Relaxed structures: I4/mmm In(101) on P63/mmc Re(10-10)

8 cells of In(101) on 6 of Re(10-10), with [1-3-1] along [1-210]; the film is strained by +0.4% and −4.1% in the plane and +3.3% along its normal. The learned potential PET-MAD placed the film on the substrate, for up to three pairs of terminations. DFT then relaxed up to 6 Å on each side of the interface, with the rest of the substrate held and the rest of the film rigid, and the same atoms of each slab alone.

The interface (In40Re60), relaxed in r2SCAN+rVV10:
100
Lattice="5.502 0 0 0 13.3432 0 0 0 38.4" pbc="T T F"
Re 0.001 3.332 7.449
Re 2.752 3.332 7.449
Re 0.001 7.78 7.449
Re 2.752 7.78 7.449
Re 0.001 12.228 7.449
Re 2.752 12.228 7.449
Re 1.374 1.11 8.091
Re 4.125 1.11 8.091
Re 1.374 5.558 8.091
Re 4.125 5.558 8.091
Re 1.374 10.005 8.091
Re 4.125 10.005 8.091
Re 1.375 3.332 9.671
Re 4.126 3.332 9.671
Re 1.375 7.78 9.671
Re 4.126 7.78 9.671
Re 1.375 12.227 9.671
Re 4.126 12.227 9.671
Re 0 1.11 10.483
Re 2.751 1.11 10.483
Re 0 5.558 10.483
Re 2.751 5.558 10.483
Re 0 10.006 10.483
Re 2.751 10.006 10.483
Re 0 3.336 12.091
Re 2.751 3.336 12.091
Re 0 7.784 12.091
Re 2.751 7.784 12.091
Re 0 12.231 12.091
Re 2.751 12.231 12.091
Re 1.377 1.11 12.888
Re 4.126 1.109 12.89
Re 1.376 5.559 12.889
Re 4.127 5.561 12.888
Re 1.375 10.01 12.89
Re 4.128 10.008 12.889
Re 1.383 3.335 14.472
Re 4.123 3.335 14.47
Re 1.372 7.783 14.472
Re 4.133 7.785 14.474
Re 1.376 12.232 14.478
Re 4.128 12.231 14.478
Re 0.002 1.105 15.281
Re 2.752 1.114 15.291
Re 0.001 5.563 15.286
Re 2.753 5.556 15.283
Re 0.001 10.009 15.291
Re 2.753 10.007 15.282
Re 0 3.34 16.767
Re 2.752 3.341 16.831
Re 0.001 7.776 16.832
Re 2.751 7.777 16.774
Re 2.75 12.233 16.817
Re 5.501 12.231 16.822
Re 1.377 1.122 17.63
Re 4.131 1.12 17.631
Re 1.379 5.555 17.641
Re 4.129 5.56 17.642
Re 1.381 10.002 17.629
Re 4.128 9.997 17.628
In 0.007 3.164 19.534
In 2.758 8.048 19.552
In 2.761 11.516 19.703
In 0.009 13.058 19.755
In 2.756 4.714 19.987
In 0.006 6.504 19.953
In 2.754 1.48 20.079
In 0.002 9.743 20.086
In 5.464 3.11 22.537
In 2.715 8.112 22.557
In 2.72 11.457 22.678
In 5.471 13.096 22.728
In 2.722 1.447 22.949
In 2.721 4.765 22.898
In 5.472 6.46 22.871
In 5.475 9.783 22.954
In 1.693 0.001 25.567
In 4.444 1.669 25.567
In 1.693 3.337 25.567
In 4.444 5.005 25.567
In 1.693 6.672 25.567
In 4.444 8.34 25.567
In 1.693 10.008 25.567
In 4.444 11.676 25.567
In 0.786 1.641 28.307
In 3.537 3.309 28.307
In 0.786 4.977 28.307
In 3.537 6.645 28.307
In 0.786 8.313 28.307
In 3.537 9.981 28.307
In 0.786 11.649 28.307
In 3.537 13.317 28.307
In 2.643 1.632 31.069
In 5.394 3.3 31.069
In 2.643 4.968 31.069
In 5.394 6.636 31.069
In 2.643 8.304 31.069
In 5.394 9.972 31.069
In 2.643 11.64 31.069
In 5.394 13.308 31.069

The strained slab of I4/mmm In(101) alone (In40), relaxed in r2SCAN+rVV10:
40
Lattice="5.502 0 0 0 13.3432 0 0 0 24" pbc="T T F"
In 0.87 1.615 6.428
In 3.622 3.28 6.423
In 0.871 4.95 6.422
In 3.621 6.616 6.421
In 0.869 8.287 6.426
In 3.62 9.952 6.426
In 0.869 11.622 6.426
In 3.621 13.287 6.421
In 2.722 1.612 9.188
In 5.47 3.283 9.19
In 2.716 4.948 9.187
In 5.466 6.616 9.188
In 2.716 8.282 9.189
In 5.469 9.952 9.191
In 2.72 11.62 9.188
In 5.472 13.289 9.19
In 4.554 1.592 11.989
In 1.803 3.26 11.989
In 4.554 4.928 11.989
In 1.803 6.596 11.989
In 4.554 8.264 11.989
In 1.803 9.932 11.989
In 4.554 11.6 11.989
In 1.803 13.268 11.989
In 0.896 1.565 14.728
In 3.647 3.233 14.728
In 0.896 4.901 14.728
In 3.647 6.569 14.728
In 0.896 8.237 14.728
In 3.647 9.905 14.728
In 0.896 11.572 14.728
In 3.647 13.24 14.728
In 2.754 1.556 17.49
In 0.003 3.224 17.49
In 2.754 4.892 17.49
In 0.003 6.56 17.49
In 2.754 8.228 17.49
In 0.003 9.896 17.49
In 2.754 11.563 17.49
In 0.003 13.231 17.49
